Relaxed structures from a DFT study of the etch step (*Si)2(*SiBr)SiBr → (*Si)2SiBr2 + *Si (Br moving from its neighbour; once the site has reacted with 1 Br2) on bare Si(100), with buckled dimers (p(2×2))

They can include metastable forms and reference structures, such as a clean host or a free molecule. Learned potentials proposed many of the starting structures, and made any amorphous part.

A slab (Br2H16Si56), relaxed in r2SCAN+rVV10 with the first 32 atoms held:
74
Lattice="10.8715 0 0 0 10.8715 0 0 0 25" pbc="T T F"
H 0.814 0.797 6.007
H 6.227 0.815 6
H 1.92 1.904 6.007
H 7.338 1.927 6
H 3.515 3.532 6.007
H 8.969 3.509 6
H 4.622 4.638 6.007
H 10.08 4.62 6
H 6.25 6.233 6.007
H 0.791 6.251 6
H 7.356 7.339 6.007
H 1.903 7.362 6
H 3.533 8.945 6
H 8.951 8.968 6.007
H 4.644 10.056 6
H 10.057 10.074 6.007
Si 0 0 6.928
Si 5.436 0 6.928
Si 2.718 2.718 6.928
Si 8.154 2.718 6.928
Si 0 5.436 6.928
Si 5.436 5.436 6.928
Si 2.718 8.154 6.928
Si 8.154 8.154 6.928
Si 4.077 1.359 8.287
Si 9.513 1.359 8.287
Si 1.359 4.077 8.287
Si 6.795 4.077 8.287
Si 4.077 6.795 8.287
Si 9.513 6.795 8.287
Si 1.359 9.513 8.287
Si 6.795 9.513 8.287
Si 10.843 2.746 9.635
Si 8.177 5.413 9.636
Si 5.418 8.172 9.64
Si 2.731 10.858 9.641
Si 8.135 0.019 9.651
Si 5.459 2.695 9.651
Si 2.699 5.454 9.651
Si 0.023 8.13 9.651
Si 1.347 1.371 10.911
Si 4.079 4.075 10.934
Si 6.802 6.787 10.911
Si 9.514 9.511 10.934
Si 6.796 1.357 11.094
Si 9.51 4.078 11.07
Si 1.361 6.793 11.094
Si 4.075 9.515 11.06
Si 10.866 0.006 12.251
Si 2.713 2.723 12.251
Si 5.442 5.431 12.252
Si 8.158 8.148 12.252
Si 8.162 2.726 12.483
Si 10.863 5.427 12.482
Si 2.732 8.168 12.474
Si 5.421 10.857 12.475
Si 3.963 1.368 13.73
Si 9.656 1.392 13.749
Si 1.324 3.933 13.748
Si 6.826 4.217 13.748
Si 4.191 6.788 13.731
Si 9.371 6.761 13.747
Si 6.803 9.398 13.731
Si 1.351 9.627 13.729
Si 4.897 3.284 14.622
Si 3.266 4.856 14.594
Si 10.299 8.697 14.607
Si 8.727 10.328 14.609
Si 2.122 0.597 14.976
Si 6.036 7.554 14.977
Si 0.424 2.293 15.163
Si 7.731 5.857 15.158
Br 5.419 8.17 17.043
Br 2.741 10.847 17.039

A slab (Br2H16Si56, net moment 2 μB), relaxed in r2SCAN+rVV10 with the first 32 atoms held:
74
Lattice="10.8715 0 0 0 10.8715 0 0 0 25" pbc="T T F"
H 0.814 0.797 6.007
H 6.227 0.815 6
H 1.92 1.904 6.007
H 7.338 1.927 6
H 3.515 3.532 6.007
H 8.969 3.509 6
H 4.622 4.638 6.007
H 10.08 4.62 6
H 6.25 6.233 6.007
H 0.791 6.251 6
H 7.356 7.339 6.007
H 1.903 7.362 6
H 3.533 8.945 6
H 8.951 8.968 6.007
H 4.644 10.056 6
H 10.057 10.074 6.007
Si 0 0 6.928
Si 5.436 0 6.928
Si 2.718 2.718 6.928
Si 8.154 2.718 6.928
Si 0 5.436 6.928
Si 5.436 5.436 6.928
Si 2.718 8.154 6.928
Si 8.154 8.154 6.928
Si 4.077 1.359 8.287
Si 9.513 1.359 8.287
Si 1.359 4.077 8.287
Si 6.795 4.077 8.287
Si 4.077 6.795 8.287
Si 9.513 6.795 8.287
Si 1.359 9.513 8.287
Si 6.795 9.513 8.287
Si 8.129 0.023 9.648
Si 5.463 2.69 9.648
Si 10.838 2.747 9.638
Si 2.706 5.448 9.646
Si 8.179 5.406 9.638
Si 0.016 8.138 9.646
Si 5.41 8.184 9.643
Si 2.745 10.85 9.643
Si 1.357 1.369 10.894
Si 4.088 4.071 10.935
Si 6.801 6.796 10.895
Si 9.51 9.52 10.936
Si 6.79 1.351 11.096
Si 9.496 4.063 11.095
Si 1.362 6.795 11.065
Si 4.087 9.526 11.096
Si 10.868 0.04 12.237
Si 2.729 2.688 12.239
Si 5.475 5.432 12.237
Si 8.123 8.164 12.24
Si 5.439 0.004 12.526
Si 8.14 2.705 12.513
Si 0.004 5.44 12.457
Si 2.714 8.15 12.465
Si 1.383 3.987 13.722
Si 4.171 6.757 13.717
Si 9.422 6.818 13.722
Si 1.322 9.608 13.717
Si 9.531 1.234 13.763
Si 4.033 1.475 13.769
Si 6.666 4.093 13.763
Si 6.909 9.469 13.768
Si 3.463 4.681 14.493
Si 10.118 8.896 14.491
Si 2.209 0.542 14.933
Si 0.478 2.187 14.888
Si 7.622 5.912 14.886
Si 5.977 7.643 14.933
Si 5.017 3.12 15.172
Si 8.558 10.451 15.164
Br 2.683 10.855 17.049
Br 5.42 8.113 17.05

A slab (Br2H16Si56), relaxed in r2SCAN+rVV10 with the first 32 atoms held:
74
Lattice="10.8715 0 0 0 10.8715 0 0 0 25" pbc="T T F"
H 0.814 0.798 6.007
H 6.227 0.815 6
H 1.92 1.904 6.007
H 7.338 1.927 6
H 3.515 3.532 6.007
H 8.969 3.509 6
H 4.622 4.638 6.007
H 10.08 4.62 6
H 6.25 6.233 6.007
H 0.791 6.251 6
H 7.356 7.339 6.007
H 1.903 7.362 6
H 3.533 8.945 6
H 8.951 8.968 6.007
H 4.644 10.056 6
H 10.057 10.074 6.007
Si 0 0 6.928
Si 5.436 0 6.928
Si 2.718 2.718 6.928
Si 8.154 2.718 6.928
Si 0 5.436 6.928
Si 5.436 5.436 6.928
Si 2.718 8.154 6.928
Si 8.154 8.154 6.928
Si 4.077 1.359 8.287
Si 9.513 1.359 8.287
Si 1.359 4.077 8.287
Si 6.795 4.077 8.287
Si 4.077 6.795 8.287
Si 9.513 6.795 8.287
Si 1.359 9.513 8.287
Si 6.795 9.513 8.287
Si 8.136 0.003 9.632
Si 5.46 2.702 9.641
Si 10.83 2.76 9.641
Si 8.173 5.417 9.64
Si 2.716 5.453 9.632
Si 0.016 8.13 9.641
Si 2.727 10.863 9.647
Si 5.407 8.183 9.669
Si 1.339 1.38 10.911
Si 4.093 4.093 10.935
Si 6.807 6.783 10.945
Si 9.497 9.497 10.935
Si 6.795 1.335 11.042
Si 1.384 6.795 11.043
Si 9.484 4.106 11.112
Si 4.055 9.535 11.102
Si 10.847 0.013 12.229
Si 2.706 2.743 12.23
Si 5.464 5.432 12.293
Si 8.157 8.125 12.294
Si 5.41 0.054 12.482
Si 8.095 2.703 12.457
Si 0.015 5.495 12.457
Si 2.664 8.18 12.482
Si 8.124 5.467 13.574
Si 9.621 1.38 13.727
Si 1.338 3.969 13.727
Si 4.101 6.752 13.731
Si 6.838 9.488 13.731
Si 4.044 1.54 13.766
Si 6.513 3.928 13.818
Si 9.663 7.078 13.819
Si 1.179 9.546 13.765
Si 1.982 0.737 14.424
Si 3.368 4.716 14.563
Si 8.874 10.221 14.563
Si 5.476 8.113 15.069
Si 0.411 2.307 15.156
Si 4.895 3.125 15.363
Si 10.465 8.696 15.363
Br 4.166 9.424 16.344
Br 6.682 6.907 16.513
